Relaxed structures: R-3m AgScO2(01-12) on C2/c Y2SiO5(10-1)

4 cells of AgScO2(01-12) on 1 of Y2SiO5(10-1), with [01-1-1] along [010]; the film is strained by +3.8% and −2.4% in the plane and −0.9% along its normal. The learned potential PET-MAD placed the film on the substrate, for up to three pairs of terminations. DFT then relaxed up to 6 Å on each side of the interface, with the rest of the substrate held and the rest of the film rigid, and the same atoms of each slab alone.

The interface (28 Ag, 136 O, 28 Sc, 16 Si and 32 Y atoms), relaxed in r2SCAN+rVV10:
240
Lattice="6.704 0 0 0 12.4875 0 0 0 50.4" pbc="T T F"
O 2.984 3.178 6.585
O 0.395 9.418 6.56
O 1.784 0.654 6.722
O 1.585 6.897 6.725
Y 1.71 4.808 7.285
Y 1.655 11.051 7.279
Si 2.59 1.858 7.435
Si 0.768 8.102 7.424
O 6.327 4.35 7.515
O 3.739 10.589 7.516
Y 5.967 2.315 8.229
Y 4.083 8.552 8.231
O 3.911 1.316 8.272
O 6.143 7.563 8.251
O 1.522 2.506 8.55
O 1.824 8.751 8.55
O 6.327 0.091 8.917
O 3.731 6.327 8.917
Y 5.83 5.545 9.32
Y 4.233 11.784 9.325
O 1.383 5.298 9.497
O 1.971 11.54 9.494
O 5.968 3.351 10.111
O 4.085 9.591 10.113
Si 2.751 5.924 10.158
Si 0.605 12.168 10.154
Y 1.646 3.095 10.688
Y 1.706 9.342 10.687
O 3.372 4.613 10.892
O 6.68 10.858 10.884
O 0.918 0.916 11.124
O 2.44 7.162 11.124
O 5.743 5.852 11.642
O 4.314 12.095 11.644
O 3.344 2.121 11.929
O 0.009 8.365 11.929
Y 5.062 3.652 12.12
Y 4.994 9.896 12.12
O 0.649 3.321 12.6
O 2.703 9.565 12.6
Si 3.963 0.807 12.671
Si 6.093 7.051 12.671
Y 0.849 1.166 13.343
Y 2.503 7.409 13.343
O 5.29 1.431 13.415
O 4.766 7.675 13.415
O 2.914 0.32 13.818
O 0.438 6.564 13.818
O 2.914 5.276 14.018
O 0.438 11.52 14.018
O 5.29 4.165 14.42
O 4.766 10.408 14.42
Y 0.849 4.43 14.492
Y 2.503 10.674 14.492
O 0.649 2.274 15.235
Si 3.963 4.789 15.164
O 2.703 8.518 15.235
Si 6.093 11.032 15.164
Y 5.062 1.943 15.715
Y 4.994 8.187 15.715
O 3.344 3.474 15.906
O 0.009 9.718 15.906
O 4.334 6.005 16.157
O 5.722 12.249 16.157
O 0.982 4.715 16.744
O 2.37 10.959 16.744
O 3.361 1.002 16.995
O 6.695 7.246 16.995
Y 1.642 2.533 17.186
Y 1.71 8.777 17.186
O 6.055 2.202 17.666
Si 0.611 5.932 17.737
O 4.001 8.446 17.666
Si 2.741 12.175 17.737
Y 5.855 0.046 18.409
Y 4.201 6.29 18.409
O 1.414 0.312 18.481
O 1.938 6.556 18.481
O 6.266 5.444 18.884
O 3.79 11.688 18.884
O 3.79 4.157 19.084
O 6.266 10.4 19.084
O 1.414 3.046 19.486
O 1.938 9.289 19.486
Y 5.855 3.311 19.559
Y 4.201 9.555 19.559
Si 2.741 3.669 20.23
Si 0.611 9.913 20.23
O 6.055 1.155 20.301
O 4.001 7.399 20.301
Y 1.642 0.824 20.782
Y 1.71 7.068 20.782
O 6.655 8.59 20.923
O 3.362 2.35 20.969
O 2.385 4.884 21.229
O 0.959 11.109 21.269
O 5.775 3.575 21.773
O 4.202 9.804 21.82
O 0.04 6.112 22.06
O 3.302 12.349 22.092
Y 5.075 1.376 22.202
Y 4.962 7.635 22.218
O 0.754 1.075 22.796
Si 6.094 4.795 22.767
O 2.629 7.365 22.77
Si 3.932 11.033 22.811
O 4.73 5.447 23.415
O 5.329 11.65 23.429
Y 2.422 5.231 23.493
Y 0.878 11.486 23.557
O 0.383 4.35 23.985
O 0.479 9.243 24.001
O 2.999 10.68 24.131
O 5.322 2 24.279
O 2.93 3.222 24.371
O 4.684 8.271 24.405
Y 0.876 2.223 24.751
Y 2.437 8.367 24.776
Si 6.061 8.787 25.082
Si 4.171 2.625 25.237
O 2.901 6.33 25.352
O 0.254 0.187 25.533
Y 4.938 5.924 25.634
Y 4.912 12.07 25.633
O 6.604 7.405 25.778
O 3.599 1.313 26.016
O 5.79 10.044 26.047
O 4.955 3.77 26.107
O 1.099 2.496 26.99
O 1.679 8.717 27.182
O 1.236 5.33 27.553
Sc 0.346 0.805 27.815
Sc 6.526 3.891 27.765
Sc 0.444 7.098 27.84
Sc 0.296 10.189 27.822
O 1.566 11.717 27.797
Ag 3.622 8.664 27.938
Ag 3.172 2.421 28.093
Ag 3.228 5.468 28.066
O 5.375 5.687 28.084
O 5.585 11.807 28.117
O 5.668 8.586 28.334
Ag 3.51 11.728 28.271
O 5.423 2.227 28.365
O 0.275 3.944 29.836
O 0.431 0.854 29.938
O 0.447 7.035 29.945
O 0.424 10.187 29.938
Sc 5.751 5.524 30.346
Sc 5.716 2.373 30.354
Ag 2.33 3.953 30.417
Sc 5.819 8.627 30.371
Sc 5.849 11.76 30.376
Ag 2.427 0.844 30.508
Ag 2.45 7.062 30.485
Ag 2.448 10.167 30.489
O 4.466 0.775 30.922
O 4.405 3.973 30.902
O 4.481 7.08 30.909
O 4.503 10.202 30.888
O 6.154 2.395 32.432
O 6.154 5.517 32.432
O 6.154 8.639 32.432
O 6.154 11.761 32.432
Sc 4.859 0.815 32.994
Ag 1.506 2.376 32.994
Sc 4.859 3.937 32.994
Ag 1.506 5.498 32.994
Sc 4.859 7.059 32.994
Ag 1.506 8.62 32.994
Sc 4.859 10.181 32.994
Ag 1.506 11.742 32.994
O 3.56 2.356 33.556
O 3.56 5.478 33.556
O 3.56 8.6 33.556
O 3.56 11.722 33.556
O 5.332 0.834 35.064
O 5.332 3.956 35.064
O 5.332 7.078 35.064
O 5.332 10.2 35.064
Ag 0.684 0.815 35.626
Sc 4.037 2.376 35.627
Ag 0.684 3.937 35.626
Sc 4.037 5.498 35.627
Ag 0.684 7.059 35.626
Sc 4.037 8.62 35.627
Ag 0.684 10.181 35.626
Sc 4.037 11.742 35.627
O 2.738 0.795 36.188
O 2.738 3.917 36.188
O 2.738 7.039 36.188
O 2.738 10.161 36.188
O 4.51 2.395 37.697
O 4.51 5.517 37.697
O 4.51 8.639 37.697
O 4.51 11.761 37.697
Sc 3.215 0.815 38.259
Ag 6.566 2.376 38.259
Sc 3.215 3.937 38.259
Ag 6.566 5.498 38.259
Sc 3.215 7.059 38.259
Ag 6.566 8.62 38.259
Sc 3.215 10.181 38.259
Ag 6.566 11.742 38.259
O 1.916 2.356 38.82
O 1.916 5.478 38.82
O 1.916 8.6 38.82
O 1.916 11.722 38.82
O 3.582 0.805 40.346
O 3.582 3.927 40.346
O 3.582 7.049 40.346
O 3.582 10.171 40.346
Ag 5.616 0.8 40.809
Ag 5.616 3.922 40.809
Ag 5.616 7.044 40.809
Ag 5.616 10.166 40.809
Sc 2.308 2.367 40.892
Sc 2.308 5.488 40.892
Sc 2.308 8.61 40.892
Sc 2.308 11.732 40.892
O 0.946 0.804 41.311
O 0.946 3.926 41.311
O 0.946 7.048 41.311
O 0.946 10.17 41.311
O 2.505 2.365 43.008
O 2.505 5.487 43.008
O 2.505 8.609 43.008
O 2.505 11.731 43.008
Sc 1.055 0.806 43.336
Sc 1.055 3.928 43.336
Sc 1.055 7.05 43.336
Sc 1.055 10.171 43.336
Ag 4.586 2.366 43.372
Ag 4.586 5.488 43.372
Ag 4.586 8.61 43.372
Ag 4.586 11.732 43.372
O 6.611 2.365 43.842
O 6.611 5.487 43.842
O 6.611 8.609 43.842
O 6.611 11.731 43.842

The strained slab of R-3m AgScO2(01-12) alone (28 Ag, 56 O and 28 Sc atoms), relaxed in r2SCAN+rVV10:
112
Lattice="6.704 0 0 0 12.4875 0 0 0 30.24" pbc="T T F"
O 1.437 2.39 6.915
O 1.437 5.512 6.915
O 1.438 8.634 6.916
O 1.438 11.756 6.916
Sc 0.288 0.829 7.41
Ag 3.456 2.389 7.402
Sc 0.286 3.951 7.41
Ag 3.456 5.512 7.402
Sc 0.287 7.073 7.411
Ag 3.456 8.634 7.402
Sc 0.287 10.195 7.411
Ag 3.456 11.756 7.402
O 5.535 2.39 7.736
O 5.535 5.512 7.736
O 5.536 8.634 7.736
O 5.536 11.756 7.736
O 0.395 0.829 9.438
O 0.395 3.951 9.437
O 0.395 7.073 9.438
O 0.395 10.195 9.438
Ag 2.425 0.828 9.94
Sc 5.736 2.39 9.852
Ag 2.425 3.949 9.939
Sc 5.735 5.512 9.852
Ag 2.425 7.071 9.941
Sc 5.735 8.634 9.852
Ag 2.425 10.193 9.941
Sc 5.735 11.756 9.852
O 4.458 0.829 10.399
O 4.458 3.951 10.399
O 4.458 7.073 10.399
O 4.458 10.195 10.399
O 6.134 2.4 11.926
O 6.134 5.522 11.926
O 6.134 8.644 11.926
O 6.134 11.766 11.926
Sc 4.84 0.82 12.488
Ag 1.486 2.381 12.488
Sc 4.84 3.942 12.488
Ag 1.486 5.503 12.488
Sc 4.84 7.064 12.488
Ag 1.486 8.625 12.488
Sc 4.84 10.186 12.488
Ag 1.486 11.747 12.488
O 3.541 2.361 13.05
O 3.541 5.483 13.05
O 3.541 8.604 13.05
O 3.541 11.726 13.05
O 5.312 0.839 14.559
O 5.312 3.961 14.559
O 5.312 7.083 14.559
O 5.312 10.205 14.559
Ag 0.664 0.82 15.12
Sc 4.018 2.381 15.121
Ag 0.664 3.942 15.12
Sc 4.018 5.503 15.121
Ag 0.664 7.064 15.12
Sc 4.018 8.625 15.121
Ag 0.664 10.186 15.12
Sc 4.018 11.747 15.121
O 2.719 0.8 15.682
O 2.719 3.922 15.682
O 2.719 7.044 15.682
O 2.719 10.165 15.682
O 4.49 2.4 17.191
O 4.49 5.522 17.191
O 4.49 8.644 17.191
O 4.49 11.766 17.191
Sc 3.196 0.82 17.753
Ag 6.546 2.381 17.753
Sc 3.196 3.942 17.753
Ag 6.546 5.503 17.753
Sc 3.196 7.064 17.753
Ag 6.546 8.625 17.753
Sc 3.196 10.186 17.753
Ag 6.546 11.747 17.753
O 1.896 2.361 18.315
O 1.896 5.483 18.315
O 1.896 8.604 18.315
O 1.896 11.726 18.315
O 3.562 0.81 19.841
O 3.562 3.932 19.841
O 3.562 7.054 19.841
O 3.562 10.175 19.841
Ag 5.596 0.805 20.303
Ag 5.596 3.927 20.303
Ag 5.596 7.049 20.303
Ag 5.596 10.171 20.303
Sc 2.288 2.372 20.387
Sc 2.288 5.493 20.387
Sc 2.288 8.615 20.387
Sc 2.288 11.737 20.387
O 0.926 0.809 20.805
O 0.926 3.931 20.805
O 0.926 7.053 20.805
O 0.926 10.174 20.805
O 2.486 2.37 22.503
O 2.486 5.492 22.503
O 2.486 8.614 22.503
O 2.486 11.735 22.503
Sc 1.035 0.811 22.83
Sc 1.035 3.933 22.83
Sc 1.035 7.054 22.83
Sc 1.035 10.176 22.83
Ag 4.566 2.371 22.866
Ag 4.566 5.493 22.866
Ag 4.566 8.615 22.866
Ag 4.566 11.737 22.866
O 6.591 2.37 23.336
O 6.591 5.492 23.336
O 6.591 8.614 23.336
O 6.591 11.736 23.336

The interface (28 Ag, 136 O, 28 Sc, 16 Si and 32 Y atoms), relaxed in r2SCAN+rVV10:
240
Lattice="6.704 0 0 0 12.4875 0 0 0 50.4" pbc="T T F"
O 3.948 6.205 6.513
O 6.107 12.444 6.515
O 1.976 11.562 6.949
O 1.373 5.324 6.952
Y 5.903 5.537 7.1
Y 4.15 11.778 7.096
Si 2.784 5.902 7.581
Si 0.568 12.144 7.582
O 6 3.556 7.705
O 4.055 9.799 7.707
Y 1.461 3.179 8.213
Y 1.892 9.421 8.213
O 0.897 0.965 8.52
O 3.217 4.616 8.521
O 2.464 7.208 8.523
O 0.14 10.86 8.528
O 5.678 5.846 9.238
O 4.377 12.091 9.235
O 3.307 2.072 9.354
O 0.044 8.314 9.355
Y 4.96 3.655 9.633
Y 5.098 9.901 9.633
O 0.611 3.321 10.144
O 2.741 9.565 10.144
Si 3.933 0.823 10.185
Si 6.122 7.066 10.189
Y 0.798 1.146 10.81
Y 2.554 7.391 10.812
O 5.234 1.468 10.945
O 4.821 7.712 10.947
O 2.868 0.327 11.304
O 0.482 6.572 11.311
O 2.921 5.271 11.546
O 0.429 11.515 11.546
O 5.29 4.165 11.949
O 4.766 10.408 11.949
Y 0.849 4.43 12.022
Y 2.503 10.674 12.022
Si 3.963 4.789 12.693
Si 6.093 11.032 12.693
O 0.649 2.274 12.764
O 2.703 8.518 12.764
Y 5.062 1.943 13.244
Y 4.994 8.187 13.244
O 3.344 3.474 13.436
O 0.009 9.718 13.436
O 4.334 6.005 13.686
O 5.722 12.249 13.686
O 0.982 4.715 14.273
O 2.37 10.959 14.273
O 3.361 1.002 14.524
O 6.695 7.246 14.524
Y 1.642 2.533 14.715
Y 1.71 8.777 14.715
O 6.055 2.202 15.195
O 4.001 8.446 15.195
Si 0.611 5.932 15.267
Si 2.741 12.175 15.267
Y 5.855 0.046 15.938
Y 4.201 6.29 15.938
O 1.414 0.312 16.011
O 1.938 6.556 16.011
O 6.266 5.444 16.413
O 3.79 11.688 16.413
O 3.79 4.157 16.613
O 6.266 10.4 16.613
O 1.414 3.046 17.015
O 1.938 9.289 17.015
Y 5.855 3.311 17.088
Y 4.201 9.555 17.088
O 6.055 1.155 17.831
Si 2.741 3.669 17.759
O 4.001 7.399 17.831
Si 0.611 9.913 17.759
Y 1.642 0.824 18.311
Y 1.71 7.068 18.311
O 3.361 2.355 18.502
O 6.695 8.599 18.502
O 2.37 4.886 18.753
O 0.982 11.13 18.753
O 5.722 3.596 19.34
O 4.334 9.84 19.34
O 0.009 6.127 19.59
O 3.344 12.37 19.59
Y 5.062 1.414 19.781
Y 4.994 7.658 19.781
O 0.649 1.083 20.262
Si 6.093 4.812 20.333
O 2.703 7.327 20.262
Si 3.963 11.056 20.333
Y 2.565 5.175 21.032
Y 0.799 11.379 21.001
O 4.805 5.457 21.126
O 5.261 11.704 21.103
O 0.516 4.319 21.393
O 0.405 9.067 21.422
O 2.83 10.498 21.357
O 2.953 2.959 21.747
O 5.295 1.914 22.146
Y 0.863 2.232 22.056
Y 2.473 8.452 22.134
O 4.739 8.196 22.151
Si 6.124 8.859 22.691
O 0.838 0.106 22.869
Si 4.041 2.642 22.913
O 2.698 6.346 22.977
Y 4.975 6.125 23.534
O 6.068 10.256 23.474
Y 5.285 12.374 23.539
O 4.369 4.003 23.693
O 0 7.768 23.77
O 3.455 11.29 24.013
O 3.619 1.576 24.092
O 0.933 2.452 24.249
O 0.12 5.12 24.24
O 2.397 8.805 24.485
Y 1.731 0.338 24.806
Y 1.783 6.517 24.921
Si 0.484 3.767 25.068
Si 3.219 10.105 25.092
Y 0.122 9.785 25.545
O 6.301 12.23 25.481
O 4.1 6.003 25.612
O 1.817 4.346 25.803
Y 3.887 3.808 25.889
O 4.543 9.634 25.88
O 5.975 3.289 26.012
O 2.054 10.86 25.961
O 6.586 7.901 26.935
O 6.648 10.62 27.642
Sc 5.348 6.294 27.666
Sc 5.81 12.471 27.653
O 0.528 1.441 27.759
O 0.162 5.028 27.883
Ag 1.795 7.849 27.929
Sc 5.058 9.401 27.915
Ag 2.519 1.528 27.979
O 4.551 1.665 28.116
Sc 6.132 3.141 28.08
O 4.278 4.512 28.135
Ag 2.169 4.847 28.326
O 3.886 7.746 28.339
Ag 1.97 10.915 28.334
O 4.109 11.118 28.368
O 5.825 0 29.935
O 5.621 6.346 29.858
O 5.608 9.321 29.935
O 5.868 3.174 30.124
Sc 4.563 1.564 30.39
Sc 4.485 4.715 30.397
Sc 4.28 7.809 30.423
Sc 4.453 10.989 30.416
Ag 1.111 0.049 30.538
Ag 0.956 6.3 30.481
Ag 0.953 9.361 30.505
Ag 1.176 3.153 30.633
O 3.165 0.086 30.935
O 3.215 3.125 30.9
O 3.041 6.202 30.964
O 3.025 9.419 30.965
O 4.8 1.596 32.47
O 4.8 4.718 32.47
O 4.8 7.84 32.47
O 4.8 10.962 32.47
Sc 3.505 0.016 33.032
Ag 0.152 1.577 33.032
Sc 3.505 3.138 33.032
Ag 0.152 4.699 33.032
Sc 3.505 6.26 33.032
Ag 0.152 7.821 33.032
Sc 3.505 9.382 33.032
Ag 0.152 10.943 33.032
O 2.206 1.557 33.593
O 2.206 4.679 33.593
O 2.206 7.801 33.593
O 2.206 10.922 33.593
O 3.978 0.035 35.102
O 3.978 3.157 35.102
O 3.978 6.279 35.102
O 3.978 9.401 35.102
Ag 6.034 0.016 35.664
Sc 2.683 1.577 35.665
Ag 6.034 3.138 35.664
Sc 2.683 4.699 35.665
Ag 6.034 6.26 35.664
Sc 2.683 7.821 35.665
Ag 6.034 9.382 35.664
Sc 2.683 10.943 35.665
O 1.384 3.118 36.226
O 1.384 6.24 36.226
O 1.384 9.361 36.226
O 1.384 12.483 36.226
O 3.156 1.596 37.735
O 3.156 4.718 37.735
O 3.156 7.84 37.735
O 3.156 10.962 37.735
Sc 1.861 0.016 38.297
Ag 5.212 1.577 38.297
Sc 1.861 3.138 38.297
Ag 5.212 4.699 38.297
Sc 1.861 6.26 38.297
Ag 5.212 7.821 38.297
Sc 1.861 9.382 38.297
Ag 5.212 10.943 38.297
O 0.562 1.557 38.858
O 0.562 4.679 38.858
O 0.562 7.801 38.858
O 0.562 10.922 38.858
O 2.228 0.006 40.385
O 2.228 3.128 40.385
O 2.228 6.25 40.385
O 2.228 9.371 40.385
Ag 4.262 0.001 40.847
Ag 4.262 3.123 40.847
Ag 4.262 6.245 40.847
Ag 4.262 9.367 40.847
Sc 0.954 1.567 40.931
Sc 0.954 4.689 40.931
Sc 0.954 7.811 40.931
Sc 0.954 10.933 40.931
O 6.296 0.005 41.349
O 6.296 3.127 41.349
O 6.296 6.249 41.349
O 6.296 9.37 41.349
O 1.151 1.566 43.047
O 1.151 4.688 43.047
O 1.151 7.81 43.047
O 1.151 10.931 43.047
Sc 6.404 0.007 43.374
Ag 3.232 1.567 43.41
Sc 6.404 3.129 43.374
Ag 3.232 4.689 43.41
Sc 6.404 6.25 43.374
Ag 3.232 7.811 43.41
Sc 6.404 9.372 43.374
Ag 3.232 10.933 43.41
O 5.256 1.566 43.88
O 5.256 4.688 43.88
O 5.256 7.81 43.88
O 5.256 10.932 43.88
